Relaxed point defects in Ag2GaBO4 (I-4)

Each is one defect in a periodic cell, named by the atoms that it adds and removes. Nearby atoms may have rearranged, and its site needn't be the most stable one. Unless it was free, the lattice is the bulk crystal's, which may come from another functional.

Ag in place of one O atom (Ag17B8Ga8O31, charge +1), loosely relaxed in r2SCAN:
64
Lattice="-9.7885 0 0 0 -9.7885 0 -4.8943 -4.8943 7.5068" pbc="T T T"
Ga -7.452 -2.351 0.054
Ag -4.877 -9.616 0.302
O -6.844 -0.719 0.652
O -2.975 -8.796 0.973
O -6.716 -5.914 1.014
O -3.033 -3.942 1.003
O -7.958 -3.815 1.024
O -1.747 -1.149 1.019
O -8.129 -8.556 1.123
O -1.732 -6.016 1.1
B -7.429 -9.722 1.713
B -2.436 -9.889 1.809
Ag -9.886 -2.697 1.773
Ag -4.947 -7.289 1.905
B -2.415 -4.968 1.885
B -7.31 -4.865 1.868
Ag -4.876 -2.502 1.882
Ag -9.843 -7.357 2.112
O -8.401 -10.653 2.365
O -3.585 -10.505 2.564
O -6.376 -9.214 2.646
O -6.219 -4.235 2.642
O -11.244 -9.346 2.74
O -3.475 -5.613 2.713
O -8.334 -5.456 2.782
O -11.194 -4.33 2.783
Ga -9.741 -10.177 3.49
Ga -4.939 -9.831 3.653
Ag -7.455 -7.423 3.744
Ga -4.886 -4.944 3.718
Ag -7.324 -2.455 3.714
Ag -2.488 -2.462 3.723
Ag -12.138 -7.394 3.759
Ga -9.74 -4.827 3.805
O -4.235 -8.458 4.672
O -5.547 -6.388 4.671
O -4.33 -3.488 4.724
O -10.442 -11.338 4.752
O -5.572 -11.158 4.77
Ag -9.686 -8.314 4.887
O -9.062 -3.511 4.884
O -10.449 -5.943 5.169
Ag -7.506 -9.784 5.361
Ag -12.167 -9.775 5.476
B -4.897 -7.425 5.522
B -4.897 -12.193 5.586
Ag -7.144 -4.786 5.585
Ag -12.414 -4.721 5.647
B -9.771 -12.283 5.681
O -13.57 -11.552 6.33
O -5.952 -8.086 6.346
O -13.645 -6.788 6.348
B -9.848 -6.54 6.278
O -8.482 -6.526 6.433
O -10.82 -12.862 6.543
O -5.879 -12.805 6.498
O -8.735 -11.58 6.506
O -10.583 -7.524 6.958
Ag -9.854 -9.763 7.349
Ag -4.879 -9.844 7.441
Ag -4.89 -4.928 7.415
Ga -12.276 -12.196 7.483
Ga -7.311 -12.217 7.499
Ga -7.242 -7.451 7.502

Ag in place of one O atom (Ag17B8Ga8O31, charge +3), loosely relaxed in r2SCAN:
64
Lattice="-9.7885 0 0 0 -9.7885 0 -4.8943 -4.8943 7.5068" pbc="T T T"
Ga -2.32 -2.522 0.089
Ga -7.375 -2.349 0.143
Ag -5.071 -9.643 0.258
O -3.023 -8.861 0.801
O -8.018 -8.64 1.049
O -6.692 -5.939 1.002
O -7.935 -3.878 1.005
O -1.806 -5.998 1.075
O -3.061 -3.877 1.086
O -1.641 -1.145 1.216
O -6.815 -0.967 1.222
Ag -9.827 -3.046 1.706
B -2.506 -9.726 1.821
Ag -4.888 -7.281 1.844
B -2.472 -4.981 1.905
B -7.313 -4.942 1.872
B -7.4 -9.616 1.954
Ag -9.793 -7.363 1.999
Ag -4.89 -2.494 1.984
O -3.565 -10.365 2.6
O -11.26 -9.106 2.673
O -8.43 -5.567 2.711
O -3.53 -5.632 2.701
O -6.323 -4.313 2.741
O -6.314 -8.974 2.762
Ga -10.189 -10.618 2.903
O -8.427 -10.104 2.938
O -11.248 -4.379 2.857
Ag -7.386 -2.385 3.606
Ga -4.891 -9.72 3.718
Ga -4.913 -4.965 3.739
Ag -2.541 -2.476 3.678
Ga -9.742 -4.878 3.825
Ag -12.136 -7.288 3.889
Ag -7.354 -7.274 3.872
O -5.515 -11.179 4.665
O -10.429 -11.149 4.691
Ag -9.595 -8.702 4.673
O -4.306 -3.523 4.711
O -4.161 -8.42 4.826
O -5.483 -6.346 4.829
O -9.109 -3.438 4.765
O -10.356 -6.145 5.072
B -4.885 -12.216 5.526
Ag -12.171 -9.775 5.509
B -9.788 -12.213 5.582
Ag -7.258 -9.851 5.581
Ag -12.338 -4.792 5.641
Ag -7.232 -4.762 5.6
B -4.829 -7.378 5.653
B -9.779 -6.766 6.173
O -13.556 -11.599 6.297
O -10.84 -12.839 6.409
O -5.922 -12.781 6.427
O -8.76 -11.534 6.438
O -8.426 -6.667 6.382
O -5.888 -8.061 6.483
O -13.597 -6.714 6.508
O -10.567 -7.605 6.947
Ag -9.794 -9.748 7.336
Ag -4.902 -10.003 7.387
Ag -4.88 -4.82 7.369
Ga -12.244 -12.201 7.456
Ga -7.343 -12.205 7.46

Ag in place of one O atom (Ag17B8Ga8O31, charge -1), loosely relaxed in r2SCAN:
64
Lattice="-9.7885 0 0 0 -9.7885 0 -4.8943 -4.8943 7.5068" pbc="T T T"
Ga -2.429 -7.33 0
Ga -2.34 -2.572 0.002
Ag -4.992 -9.582 0.363
O -7.02 -0.826 0.48
O -2.994 -8.832 0.927
O -8.147 -8.577 1.016
O -3.031 -3.962 1.02
O -6.764 -5.96 1.087
O -1.731 -6.018 1.105
O -1.76 -1.195 1.078
O -7.919 -3.759 1.155
B -7.5 -9.805 1.565
Ag -9.851 -2.688 1.736
B -2.427 -9.885 1.817
B -2.41 -4.978 1.909
B -7.314 -4.872 1.929
Ag -5.014 -7.293 1.978
Ag -4.848 -2.52 1.95
Ag -9.846 -7.335 2.1
O -8.47 -10.627 2.309
O -6.372 -9.323 2.475
O -3.554 -10.473 2.615
O -11.203 -9.287 2.665
O -3.469 -5.642 2.737
O -6.191 -4.281 2.694
O -8.332 -5.463 2.842
O -11.209 -4.342 2.814
Ga -9.693 -10.034 3.51
Ga -5.005 -9.87 3.611
Ag -7.333 -2.401 3.592
Ag -2.475 -12.22 3.777
Ag -7.622 -7.55 3.755
Ag -12.169 -7.43 3.821
Ga -4.878 -4.992 3.773
Ga -9.735 -4.799 3.824
O -4.388 -8.435 4.552
O -10.378 -11.332 4.656
O -5.583 -11.21 4.745
O -5.668 -6.413 4.659
O -4.305 -3.523 4.758
O -9.023 -3.481 4.871
Ag -9.873 -8.331 5.065
O -10.331 -5.878 5.244
Ag -7.581 -9.764 5.331
B -4.993 -7.465 5.478
Ag -7.081 -4.642 5.527
B -9.739 -12.232 5.625
B -4.884 -12.198 5.589
Ag -12.209 -9.629 5.702
Ag -12.408 -4.813 5.706
O -13.55 -11.53 6.28
O -6.005 -8.178 6.33
O -13.762 -6.844 6.332
B -9.609 -6.418 6.313
O -8.245 -6.405 6.346
O -10.792 -12.799 6.504
O -8.692 -11.539 6.468
O -5.832 -12.771 6.557
O -10.241 -7.303 7.173
Ga -12.222 -7.5 7.261
Ga -12.268 -12.178 7.445
Ag -9.902 -9.778 7.44
Ag -4.923 -5.009 7.381
Ag -14.595 -9.829 7.488

Ag in place of one Ga atom (Ag17B8Ga7O32, charge -2), loosely relaxed in r2SCAN:
64
Lattice="-9.7885 0 0 0 -9.7885 0 -4.8943 -4.8943 7.5068" pbc="T T T"
Ag -9.755 -9.782 0.016
Ag -9.772 -4.911 0.011
Ga -7.356 -2.471 0.023
Ag -4.982 -0.307 0.027
Ga -7.328 -7.373 0.109
O -3.183 -8.839 0.642
O -1.844 -1.114 0.855
O -3.07 -3.894 0.952
O -7.977 -8.805 1.089
O -1.758 -5.974 1.05
O -8 -3.829 1.108
O -6.735 -1.139 1.115
O -6.777 -5.944 1.156
B -2.47 -9.73 1.561
Ag -4.755 -7.332 1.811
B -2.414 -4.903 1.826
Ag -4.807 -2.465 1.892
B -7.3 -9.827 1.963
B -7.355 -4.859 1.965
Ag -9.709 -2.216 1.961
O -1.415 -8.94 2.134
Ag -9.602 -7.309 2.117
O -3.446 -10.329 2.56
O -6.154 -9.11 2.62
O -11.167 -4.213 2.637
O -3.462 -5.531 2.69
O -6.247 -4.219 2.746
O -8.2 -10.387 2.91
O -8.379 -5.414 2.885
Ag -12.099 -7.452 3.648
Ga -4.818 -9.785 3.688
Ga -4.846 -4.911 3.747
Ag -2.419 -2.388 3.655
Ag -7.395 -12.269 3.85
Ag -10.416 -10.019 3.762
Ag -7.319 -7.43 3.815
Ga -9.866 -4.81 3.809
O -9.333 -8.138 4.588
O -5.367 -11.198 4.726
O -4.185 -8.37 4.717
O -5.485 -6.305 4.769
O -4.158 -3.54 4.796
O -10.577 -6.114 4.917
O -9.277 -3.485 4.941
O -10.766 -11.356 5.326
Ag -7.793 -9.776 5.267
B -4.81 -12.236 5.606
B -4.866 -7.381 5.591
B -9.82 -7.251 5.571
Ag -7.327 -4.866 5.599
Ag -12.34 -9.693 5.74
Ag -12.256 -4.785 5.759
B -9.846 -12.278 5.893
O -5.935 -8.087 6.34
O -5.91 -12.851 6.384
O -8.672 -6.692 6.353
O -13.574 -11.655 6.506
O -8.674 -11.543 6.48
O -10.796 -7.908 6.524
O -13.651 -6.77 6.489
O -10.636 -12.946 6.966
Ga -7.322 -7.436 7.367
Ga -7.268 -12.221 7.469
Ag -9.874 -9.801 7.499

Ag in place of one Ga atom (Ag17B8Ga7O32, charge -1, atomic moments summing to 1 μB), relaxed in r2SCAN:
64
Lattice="-9.7885 0 0 0 -9.7885 0 -4.8943 -4.8943 7.5068" pbc="T T T"
Ag -9.778 -4.898 0.009
Ag -4.956 -4.911 0.009
Ga -7.391 -2.486 0.013
Ga -7.35 -7.359 0.1
Ag -4.93 -0.212 0.113
O -3.121 -8.891 0.624
O -1.792 -1.148 0.904
O -3.064 -3.888 0.987
O -6.745 -1.07 0.987
O -8.017 -8.766 1.1
O -1.755 -5.976 1.064
O -6.795 -5.928 1.135
O -8.028 -3.813 1.137
B -2.436 -9.772 1.58
Ag -4.784 -7.3 1.817
B -7.315 -9.812 1.914
B -2.416 -4.904 1.851
Ag -4.848 -2.477 1.887
B -7.362 -4.855 1.965
Ag -9.708 -2.221 1.996
Ag -9.626 -7.245 2.069
O -1.414 -8.931 2.16
O -3.428 -10.347 2.569
O -6.15 -9.117 2.574
O -3.471 -5.547 2.696
O -11.175 -4.223 2.68
O -6.247 -4.218 2.734
O -8.184 -10.419 2.864
O -8.371 -5.425 2.903
Ag -12.164 -12.144 3.69
Ga -4.826 -9.787 3.669
Ag -12.12 -7.429 3.673
Ga -4.853 -4.908 3.747
Ag -10.366 -9.947 3.765
Ag -7.339 -7.447 3.785
Ga -9.86 -4.83 3.832
Ag -7.39 -12.287 3.857
O -5.39 -11.186 4.716
O -4.212 -8.366 4.691
O -9.292 -8.184 4.67
O -5.514 -6.3 4.761
O -4.157 -3.516 4.763
O -10.57 -6.144 4.941
O -9.253 -3.498 4.953
O -10.695 -11.315 5.287
Ag -7.665 -9.811 5.295
B -4.809 -12.223 5.587
B -4.898 -7.387 5.574
B -9.843 -7.277 5.627
Ag -7.318 -4.9 5.588
Ag -12.361 -9.697 5.72
Ag -12.277 -4.804 5.725
B -9.825 -12.281 5.883
O -5.982 -8.104 6.304
O -5.891 -12.842 6.384
O -8.732 -6.701 6.445
O -13.561 -11.628 6.464
O -8.676 -11.561 6.511
O -10.837 -7.948 6.524
O -13.694 -6.794 6.486
O -10.676 -12.95 6.913
Ga -7.317 -7.444 7.394
Ga -7.248 -12.219 7.468
Ag -14.639 -4.891 7.458

Ga in place of one O atom (Ag16B8Ga9O31, charge +1), relaxed in r2SCAN:
64
Lattice="-9.7885 0 0 0 -9.7885 0 -4.8943 -4.8943 7.5068" pbc="T T T"
Ag -9.781 -9.806 0.14
Ga -2.406 -7.37 0.132
Ga -2.477 -2.25 0.134
Ag -4.685 -9.601 0.331
O -2.001 -5.654 0.691
O -7.863 -8.821 0.945
O -6.594 -6.011 0.921
O -7.924 -3.97 0.874
O -6.627 -1.093 0.957
O -3.146 -3.62 1.138
Ag -9.519 -6.952 1.154
O -1.83 -0.898 1.198
O -2.898 -8.532 1.521
B -7.303 -9.874 1.795
B -7.229 -4.937 1.768
B -2.46 -4.77 1.77
Ag -9.797 -2.473 1.91
Ag -4.928 -2.34 1.904
Ag -5.058 -7.359 1.98
B -2.436 -9.791 2.177
O -8.417 -10.579 2.515
O -6.185 -4.231 2.51
O -11.075 -4.261 2.585
O -6.333 -9.247 2.738
O -8.184 -5.563 2.716
O -3.431 -5.437 2.664
O -3.555 -10.433 2.858
Ga -10.368 -7.761 3.166
O -11.19 -9.456 3.295
Ga -9.656 -4.878 3.602
Ga -4.906 -4.864 3.656
Ag -7.275 -2.494 3.74
Ag -2.908 -7.24 3.83
Ag -12.198 -2.515 3.836
Ga -4.992 -9.839 3.857
Ag -7.781 -7.673 3.853
Ga -9.336 -10.036 4.066
O -5.521 -6.362 4.589
O -4.359 -3.471 4.738
O -10.28 -11.461 4.79
O -10.35 -6.274 4.752
O -8.978 -3.695 4.829
O -5.618 -11.17 4.959
O -4.367 -8.492 4.97
Ag -12.36 -4.888 5.542
Ag -7.123 -4.903 5.545
Ag -12.125 -9.916 5.585
B -4.982 -7.289 5.619
B -9.692 -12.486 5.661
B -4.927 -12.262 5.668
Ag -7.468 -9.671 5.739
B -9.927 -6.88 5.947
O -10.809 -13.179 6.374
O -13.66 -6.655 6.41
O -13.585 -11.679 6.48
O -10.778 -7.808 6.494
O -6.085 -7.736 6.475
O -8.72 -6.528 6.483
O -5.934 -12.915 6.556
O -8.797 -11.874 6.638
Ag -9.718 -9.795 7.331
Ga -12.079 -12.35 7.407
Ag -4.949 -9.539 7.367
Ga -12.307 -7.34 7.498

Ga in place of one O atom (Ag16B8Ga9O31, charge +3), relaxed in r2SCAN:
64
Lattice="-9.7885 0 0 0 -9.7885 0 -4.8943 -4.8943 7.5068" pbc="T T T"
Ga -7.376 -7.342 0.018
Ag -9.786 -4.912 0.021
Ga -2.383 -2.552 0.027
Ga -7.519 -2.413 0.035
Ga -2.37 -7.374 0.066
Ag -4.935 -9.788 0.214
O -6.813 -0.942 0.88
O -3.081 -8.813 0.981
O -3.049 -3.978 0.961
O -7.99 -3.868 1.028
O -1.836 -1.093 0.961
O -8.093 -8.675 1.118
O -6.727 -5.966 1.111
O -1.718 -6.034 1.169
Ag -4.681 -7.224 1.738
B -2.495 -9.871 1.823
B -7.453 -9.82 1.82
Ag -9.882 -2.552 1.808
Ag -4.876 -2.484 1.844
B -2.412 -4.935 1.91
B -7.313 -4.83 1.893
Ag -9.774 -7.365 2.111
O -8.493 -10.617 2.548
O -3.582 -10.508 2.604
O -6.218 -4.191 2.646
O -11.27 -9.265 2.724
O -11.176 -4.221 2.726
O -6.453 -9.267 2.771
O -3.442 -5.537 2.779
O -8.333 -5.421 2.857
Ag -7.024 -7.205 3.19
Ga -9.889 -10.089 3.6
Ga -4.926 -9.817 3.676
Ga -4.874 -4.871 3.745
Ag -12.223 -12.205 3.79
Ag -7.313 -12.232 3.785
Ag -12.141 -7.387 3.777
Ga -9.775 -4.745 3.799
O -4.297 -8.38 4.648
Ga -8.488 -8.289 4.736
O -5.589 -6.284 4.723
O -5.483 -11.193 4.769
O -4.246 -3.491 4.795
O -9.132 -3.418 4.886
O -10.468 -11.142 4.976
O -10.488 -6.043 4.979
B -4.969 -7.386 5.515
B -4.855 -12.22 5.628
Ag -12.342 -9.743 5.561
Ag -7.273 -4.812 5.617
Ag -12.375 -4.781 5.693
B -9.784 -12.228 5.768
Ag -7.201 -10.084 5.809
B -10.021 -6.801 6.018
O -8.605 -6.94 6.155
O -6.089 -8.088 6.262
O -13.598 -11.571 6.449
O -13.779 -6.803 6.44
O -5.908 -12.834 6.478
O -10.801 -12.878 6.606
O -8.727 -11.584 6.617
O -10.81 -7.706 6.663
Ag -9.905 -9.723 7.395
Ag -4.899 -4.907 7.428

Ga in place of one O atom (Ag16B8Ga9O31, charge +5), loosely relaxed in r2SCAN:
64
Lattice="-9.7885 0 0 0 -9.7885 0 -4.8943 -4.8943 7.5068" pbc="T T T"
Ga -2.529 -7.282 0.032
Ag -0.109 -5.026 0.003
Ag -4.919 -9.691 0.135
Ga -7.317 -2.504 0.06
Ga -2.404 -2.489 0.414
O -7.957 -8.785 0.943
O -7.943 -4.013 0.895
O -3.109 -8.75 1.02
O -6.67 -6.107 1.002
O -6.642 -1.07 0.999
O -1.956 -5.884 1.064
O -3.253 -3.86 1.218
O -1.753 -1.011 1.259
B -7.379 -9.88 1.757
Ag -10.057 -7.36 1.757
B -7.285 -4.984 1.767
Ag -9.701 -2.792 1.819
Ag -4.78 -7.257 1.858
B -2.53 -9.711 1.956
B -2.532 -4.915 1.993
Ag -4.918 -2.381 1.997
O -8.43 -10.578 2.55
O -6.302 -4.345 2.606
O -8.39 -5.63 2.67
O -3.563 -10.335 2.782
O -6.428 -9.207 2.763
O -11.267 -9.043 2.802
O -11.212 -4.276 2.771
Ag -7.549 -7.502 2.865
O -3.497 -5.569 2.906
Ga -10.067 -10.315 3.242
Ga -9.78 -4.926 3.734
Ag -7.25 -2.526 3.659
Ga -4.943 -9.75 3.831
Ga -4.977 -4.87 3.751
Ag -2.577 -2.495 3.811
Ag -12.207 -7.304 3.947
O -9.129 -3.496 4.69
O -10.455 -11.184 4.78
O -10.229 -6.34 4.848
O -4.46 -3.431 4.758
O -5.675 -11.075 4.87
O -4.313 -8.37 4.896
O -5.56 -6.251 4.929
Ga -7.13 -7.334 5.148
Ag -7.676 -9.959 5.352
B -9.827 -12.312 5.555
B -4.966 -12.157 5.644
Ag -12.214 -9.751 5.567
Ag -12.381 -4.87 5.574
Ag -7.358 -4.549 5.718
B -4.781 -7.334 5.758
B -9.828 -6.987 5.966
O -10.877 -12.999 6.317
O -8.825 -11.662 6.449
O -13.612 -11.538 6.355
O -8.47 -6.857 6.396
O -5.932 -12.738 6.607
O -6.019 -7.917 6.583
O -13.59 -6.704 6.557
O -10.648 -7.84 6.653
Ga -12.25 -12.285 7.324
Ag -9.774 -9.836 7.267
Ag -4.988 -14.644 7.471

Ga in place of one O atom (Ag16B8Ga9O31, charge -1), loosely relaxed in r2SCAN:
64
Lattice="-9.7885 0 0 0 -9.7885 0 -4.8943 -4.8943 7.5068" pbc="T T T"
Ga -2.377 -7.334 0.177
Ga -2.465 -2.53 0.167
Ag -4.719 -9.624 0.333
O -6.804 -1.016 0.509
O -7.941 -8.716 0.876
O -1.861 -5.793 1.022
O -7.896 -3.85 1.007
O -6.637 -5.965 1.071
O -1.788 -1.114 1.082
O -2.859 -8.706 1.317
O -3.171 -3.791 1.283
B -7.353 -9.922 1.533
Ag -9.518 -7.031 1.467
Ag -9.834 -2.681 1.783
Ag -5.043 -2.326 1.784
B -7.249 -4.859 1.874
B -2.325 -9.915 2.013
B -2.476 -4.895 1.996
Ag -5.018 -7.378 2.084
O -8.399 -10.683 2.253
O -6.281 -9.425 2.453
O -6.168 -4.194 2.624
O -3.457 -10.507 2.795
O -3.52 -5.596 2.831
O -8.237 -5.445 2.813
O -10.964 -9.577 2.878
O -11.196 -4.317 2.869
Ga -10.539 -7.821 3.51
Ga -4.994 -9.958 3.68
Ag -7.288 -2.422 3.671
Ga -9.298 -10.093 3.771
Ag -7.894 -7.725 3.756
Ga -4.985 -4.942 3.807
Ga -9.681 -4.84 3.793
Ag -12.186 -12.256 3.898
Ag -2.859 -7.202 4.305
O -4.725 -8.426 4.61
O -5.83 -6.327 4.747
O -10.278 -11.306 4.821
O -5.551 -11.259 4.854
O -4.323 -3.583 4.883
O -8.963 -3.508 4.851
O -10.312 -5.904 5.214
Ag -11.973 -9.61 5.421
Ag -7.537 -9.745 5.545
B -5.235 -7.441 5.553
B -9.644 -12.297 5.693
B -4.834 -12.23 5.686
Ag -12.319 -4.776 5.744
Ag -7.164 -4.66 5.749
B -9.719 -6.721 6.147
O -13.453 -11.541 6.325
O -6.194 -8.121 6.444
O -13.923 -6.886 6.413
O -8.4 -6.531 6.428
O -10.675 -12.926 6.535
O -8.619 -11.658 6.561
O -5.752 -12.739 6.74
O -10.404 -7.712 6.798
Ga -12.291 -7.522 7.18
Ag -4.802 -9.728 7.329
Ga -12.102 -12.195 7.427
Ag -9.738 -9.825 7.433
Ag -4.894 -5.006 7.468

Ga in place of one O atom (Ag16B8Ga9O31, charge +2, atomic moments summing to 0.8 μB), loosely relaxed in r2SCAN:
64
Lattice="-9.7885 0 0 0 -9.7885 0 -4.8943 -4.8943 7.5068" pbc="T T T"
Ag -9.774 -9.809 0.121
Ga -2.459 -7.373 0.127
Ga -2.439 -2.299 0.124
Ag -4.711 -9.639 0.317
O -7.902 -3.953 0.823
O -6.589 -5.997 0.917
O -1.861 -5.794 0.882
O -6.647 -1.059 0.949
O -7.894 -8.769 1.007
O -3.104 -3.728 1.054
Ag -9.568 -6.984 1.226
O -1.823 -0.932 1.197
O -2.945 -8.567 1.471
B -7.24 -4.921 1.735
B -7.316 -9.859 1.814
B -2.411 -4.794 1.819
Ag -9.76 -2.492 1.844
Ag -4.905 -2.397 1.862
Ag -5.091 -7.359 1.985
B -2.458 -9.802 2.136
O -8.422 -10.589 2.518
O -6.216 -4.227 2.523
O -11.068 -4.195 2.624
O -8.254 -5.538 2.655
O -3.401 -5.398 2.732
O -3.564 -10.47 2.824
O -6.349 -9.26 2.773
O -11.213 -9.402 3.25
Ga -10.225 -7.78 3.366
Ga -9.645 -4.8 3.628
Ag -2.88 -7.273 3.733
Ga -4.92 -4.86 3.662
Ag -7.254 -2.485 3.738
Ga -4.98 -9.867 3.846
Ag -7.668 -7.598 3.861
Ag -12.241 -2.524 3.857
Ga -9.397 -10.077 4.006
O -5.535 -6.377 4.567
O -10.317 -6.26 4.734
O -10.322 -11.44 4.802
O -4.394 -3.474 4.764
O -4.341 -8.492 4.916
O -8.961 -3.648 4.874
O -5.63 -11.157 4.988
Ag -12.353 -4.89 5.537
Ag -12.206 -9.911 5.595
B -4.973 -7.311 5.582
Ag -7.104 -4.897 5.584
B -9.709 -12.446 5.68
B -4.947 -12.262 5.696
Ag -7.479 -9.718 5.681
B -9.899 -6.851 5.95
O -10.807 -13.155 6.396
O -6.085 -7.795 6.424
O -13.679 -6.659 6.388
O -13.604 -11.685 6.512
O -10.764 -7.764 6.489
O -8.673 -6.545 6.456
O -5.95 -12.902 6.596
O -8.812 -11.777 6.64
Ag -9.761 -9.744 7.271
Ga -12.094 -12.337 7.418
Ag -4.947 -9.579 7.359
Ga -12.312 -7.306 7.473

Ga in place of one Ag atom (Ag15B8Ga9O32, charge +2), loosely relaxed in r2SCAN:
64
Lattice="-9.7885 0 0 0 -9.7885 0 -4.8943 -4.8943 7.5068" pbc="T T T"
Ag -4.893 -9.789 0.035
O -8.19 -8.979 0.801
O -1.598 -0.805 0.802
O -1.814 -5.877 0.94
O -7.978 -3.914 0.943
O -3.06 -8.631 1.06
O -6.718 -6.048 1.055
O -3.072 -3.744 1.065
O -6.727 -1.156 1.057
Ag -4.886 -7.338 1.82
B -7.333 -4.925 1.83
B -2.449 -4.866 1.835
Ag -4.902 -2.441 1.823
B -7.41 -9.958 1.859
B -2.375 -9.619 1.86
Ag -9.789 -7.212 1.955
Ag -9.791 -2.576 1.96
O -8.508 -10.52 2.645
O -3.501 -5.533 2.646
O -6.279 -4.262 2.633
O -3.394 -10.336 2.675
O -6.399 -9.241 2.673
O -11.073 -9.057 2.65
O -8.383 -5.52 2.707
O -11.189 -4.273 2.705
Ga -4.895 -9.785 3.728
Ag -7.347 -7.386 3.66
Ga -9.787 -4.898 3.732
Ga -4.894 -4.896 3.679
Ag -2.439 -2.404 3.668
Ag -7.293 -12.25 3.793
Ga -9.787 -9.788 3.788
Ag -2.485 -7.336 3.81
O -5.446 -11.281 4.792
O -10.424 -11.176 4.826
O -9.152 -8.396 4.824
O -4.354 -8.277 4.779
O -10.411 -6.294 4.768
O -5.632 -6.167 4.828
O -4.166 -3.603 4.808
O -9.162 -3.489 4.753
Ag -12.111 -4.892 5.506
Ag -7.48 -4.894 5.505
B -4.727 -12.3 5.601
B -9.755 -12.229 5.629
Ag -12.245 -9.793 5.643
Ag -7.341 -9.778 5.636
B -9.814 -7.347 5.636
B -5.061 -7.267 5.607
O -13.525 -11.618 6.399
O -8.636 -11.61 6.402
O -10.942 -7.972 6.404
O -6.048 -7.958 6.407
O -10.767 -12.872 6.521
O -8.809 -6.712 6.532
O -5.7 -13.08 6.657
O -13.874 -6.499 6.657
Ag -4.897 -9.791 7.43
Ga -12.233 -12.314 7.497
Ga -7.266 -12.234 7.465
Ag -9.784 -9.792 7.488
Ga -12.311 -7.347 7.469
Ga -7.341 -7.268 7.506
Ga -4.893 -4.895 7.478

B in place of one O atom (Ag16B9Ga8O31, charge +1), loosely relaxed in r2SCAN:
64
Lattice="-9.7885 0 0 0 -9.7885 0 -4.8943 -4.8943 7.5068" pbc="T T T"
Ag -0.008 -0.056 0.01
Ga -2.286 -2.508 0.139
Ga -7.464 -2.364 0.176
Ag -4.85 -9.623 0.286
O -6.594 -5.904 0.8
O -3.127 -3.979 0.838
O -1.807 -6.017 0.916
O -8.008 -3.889 1.018
O -6.779 -0.846 0.984
O -8.065 -8.58 1.092
O -2.967 -8.75 1.178
O -1.772 -1.092 1.189
B -7.184 -4.909 1.747
B -2.421 -4.921 1.697
B -7.404 -9.669 1.879
Ag -9.901 -7.413 1.898
Ag -5.002 -7.266 1.9
B -2.431 -9.859 2.021
Ag -4.764 -2.406 2.004
Ag -9.677 -2.319 1.975
O -11.11 -4.148 2.371
O -6.113 -4.236 2.496
O -8.425 -10.383 2.674
O -8.091 -5.595 2.659
O -3.36 -5.514 2.712
O -3.583 -10.443 2.759
O -6.384 -9.02 2.775
O -11.233 -9.309 3.007
Ga -9.669 -4.841 3.289
Ag -2.477 -7.39 3.523
Ga -4.866 -4.928 3.66
Ag -7.328 -2.513 3.686
Ga -5 -9.769 3.766
Ag -12.195 -2.538 3.776
Ag -8.002 -7.572 3.931
Ga -9.625 -9.747 3.977
B -10.206 -6.732 4.131
O -4.336 -3.442 4.636
O -10.309 -11.388 4.652
O -5.507 -6.334 4.684
O -9.159 -3.754 4.722
O -5.637 -11.146 4.841
O -4.218 -8.409 4.758
O -10.572 -6.576 5.388
Ag -7.266 -4.935 5.416
B -9.766 -12.445 5.533
Ag -12.208 -9.825 5.495
B -4.92 -12.246 5.574
Ag -7.476 -9.73 5.552
B -4.854 -7.335 5.569
Ag -12.387 -4.803 5.592
O -10.876 -13.018 6.374
O -5.899 -12.954 6.437
O -8.724 -11.856 6.401
O -13.611 -11.632 6.36
O -13.533 -6.69 6.36
O -5.879 -7.932 6.456
B -9.841 -7.058 6.501
O -8.549 -6.708 6.56
Ag -9.779 -9.916 7.013
O -10.582 -7.827 7.31
Ga -12.225 -12.25 7.42
Ag -4.86 -9.839 7.374
Ga -7.313 -12.363 7.458

B in place of one O atom (Ag16B9Ga8O31, charge +3), loosely relaxed in r2SCAN:
64
Lattice="-9.7885 0 0 0 -9.7885 0 -4.8943 -4.8943 7.5068" pbc="T T T"
Ag -4.85 -9.788 0.05
Ga -7.305 -7.299 0.035
Ga -2.42 -7.234 0.025
Ag -9.784 -4.923 0.09
Ag -4.984 -4.867 0.094
Ga -7.552 -2.473 0.072
Ga -2.049 -2.672 0.255
O -2.045 -0.922 0.661
O -6.718 -1.012 0.835
O -3.121 -8.629 1.035
O -7.981 -8.708 1.054
O -7.963 -3.941 1.095
O -3.076 -3.878 1.124
O -1.765 -5.947 1.189
O -6.695 -6.038 1.265
B -2.509 -9.781 1.747
B -7.366 -9.86 1.761
Ag -4.929 -2.456 1.816
Ag -9.764 -7.335 1.915
Ag -4.771 -7.243 1.875
B -7.304 -4.897 2.003
B -2.418 -4.898 2.004
Ag -9.811 -2.559 1.977
O -8.456 -10.618 2.463
O -3.531 -10.464 2.567
O -11.158 -9.297 2.579
O -6.375 -9.322 2.731
O -6.233 -4.217 2.746
O -11.121 -4.18 2.779
O -8.345 -5.5 2.939
O -3.405 -5.492 2.905
Ag -7.237 -7.415 3.424
Ga -9.725 -9.887 3.611
Ag -2.371 -7.474 3.609
Ga -4.849 -9.82 3.68
Ag -7.269 -12.226 3.783
Ag -2.488 -12.161 3.811
Ga -4.89 -4.887 3.841
Ga -9.752 -4.764 3.878
O -4.279 -8.361 4.671
B -8.641 -8.349 4.734
O -10.37 -11.184 4.765
O -5.465 -11.14 4.822
O -5.634 -6.309 4.781
O -4.271 -3.47 4.855
O -10.651 -5.98 5.033
O -9.037 -3.465 4.963
Ag -7.313 -9.867 5.402
Ag -12.246 -9.808 5.515
O -8.884 -7.422 5.633
B -4.978 -7.403 5.552
B -4.856 -12.169 5.687
B -9.715 -12.14 5.705
Ag -12.37 -4.658 5.749
B -10.264 -7.044 5.757
Ag -7.315 -4.891 5.806
O -6.11 -8.158 6.258
O -13.546 -11.52 6.475
O -8.649 -11.396 6.457
O -11.004 -7.885 6.496
O -10.7 -12.728 6.618
O -5.885 -12.744 6.568
O -13.873 -6.849 6.569
Ag -4.86 -4.854 7.433
